Relaxed point defects in CuGaCo4O8 (F-43m)

Each is one defect in a periodic cell, named by the atoms that it adds and removes. Nearby atoms may have rearranged, and its site needn't be the most stable one. Unless it was free, the lattice is the bulk crystal's, which may come from another functional.

One O vacancy (Co32Cu8Ga8O63), relaxed in r2SCAN:
111
Lattice="8.0386 0 -8.0386 -8.0386 -8.0386 0 0 8.0386 -8.0386" pbc="T T T"
Cu 0.01 0.01 -16.067
Cu 4.026 4.026 -16.066
Ga 2.019 2.019 -14.058
Ga 6.041 6.041 -14.055
Co 1.029 -1.018 -13.069
Co -1.018 1.029 -13.069
Co 5.057 3.002 -13.075
Co 3.002 5.057 -13.075
O -0.918 -0.918 -12.955
O 0.934 0.934 -12.973
O 3.105 3.105 -12.972
O 4.958 4.958 -12.965
Cu 4.026 0.012 -12.052
Cu 0.012 4.026 -12.052
Cu -0.009 -4.001 -12.04
Cu -4.001 -0.009 -12.04
O 0.939 -0.918 -11.119
O -0.918 0.939 -11.119
O 4.958 3.112 -11.12
O 3.112 4.958 -11.12
Co -1.01 -1.01 -10.954
Co 1.028 1.028 -11.022
Co 3.002 3.002 -11.02
Co 5.066 5.066 -11.011
O -1.1 -2.85 -10.889
O -2.85 -1.1 -10.889
O 2.897 1.128 -10.921
O 1.128 2.897 -10.921
Ga 2.022 -2.003 -10.042
Ga -2.003 2.022 -10.042
Ga 6.041 2.023 -10.037
Ga 2.023 6.041 -10.037
Co 1.029 -5.03 -9.056
O -2.85 -2.85 -9.139
Co 5.049 -1.016 -9.054
Co -5.03 1.029 -9.056
Co 2.984 1.02 -9.05
O 1.09 1.09 -9.149
O 2.892 2.892 -9.147
Co 1.02 2.984 -9.05
Co -1.016 5.049 -9.054
O -0.918 -4.917 -8.956
O 0.939 -3.081 -8.956
Co -1.01 -2.916 -9.049
Co -2.916 -1.01 -9.049
O -4.917 -0.918 -8.956
O 3.102 -0.919 -8.958
O -3.081 0.939 -8.956
O 4.943 0.937 -8.958
O -0.919 3.102 -8.958
O 0.937 4.943 -8.958
Cu -0.308 -0.308 -8.346
Cu -4.001 -4.001 -8.047
O 0.934 -4.934 -7.105
O -0.918 -3.081 -7.099
O -3.081 -0.918 -7.099
O 4.943 -0.92 -7.102
O -4.934 0.934 -7.105
O 3.096 0.931 -7.108
O 0.931 3.096 -7.108
O -0.92 4.943 -7.102
Co -1.018 -5.03 -7.01
Co 1.028 -2.984 -7.011
Co -5.03 -1.018 -7.01
Co 2.984 -1.012 -7.019
Co -2.984 1.028 -7.011
Co 5.046 1.031 -7.008
Co -1.012 2.984 -7.019
Co 1.031 5.046 -7.008
O -1.12 -6.907 -6.907
O -2.89 -5.135 -6.911
O -5.135 -2.89 -6.911
O 2.897 -2.883 -6.91
O -6.907 -1.12 -6.907
O 1.09 -1.11 -6.949
O -1.11 1.09 -6.949
O -2.883 2.897 -6.91
Ga -2.003 -2.003 -6.016
Ga 2.012 2.012 -6.027
O -2.89 -6.911 -5.135
O -1.118 -5.137 -5.137
O -6.911 -2.89 -5.135
O 1.128 -2.883 -5.142
O -5.137 -1.118 -5.137
O 2.892 -1.109 -5.147
Co 1.02 -1.012 -5.055
Co -1.012 1.02 -5.055
O -2.883 1.128 -5.142
O -1.109 2.892 -5.147
Co -2.991 -5.038 -5.038
Co -5.038 -2.991 -5.038
O -4.941 -4.941 -4.941
O -3.09 -3.09 -4.937
O -0.919 -0.919 -4.936
O 0.931 0.931 -4.943
O -3.09 -4.937 -3.09
O -4.937 -3.09 -3.09
O 0.937 -0.92 -3.096
O -0.92 0.937 -3.096
Co -5.038 -5.038 -2.991
Co -2.988 -2.988 -2.988
Co -1.016 -1.016 -2.989
Co 1.031 1.031 -2.993
O -5.135 -6.911 -2.89
O -6.911 -5.135 -2.89
O -1.116 -2.888 -2.888
O -2.888 -1.116 -2.888
O -6.907 -6.907 -1.12
O -5.137 -5.137 -1.118
O -2.888 -2.888 -1.116
O -1.116 -1.116 -1.116
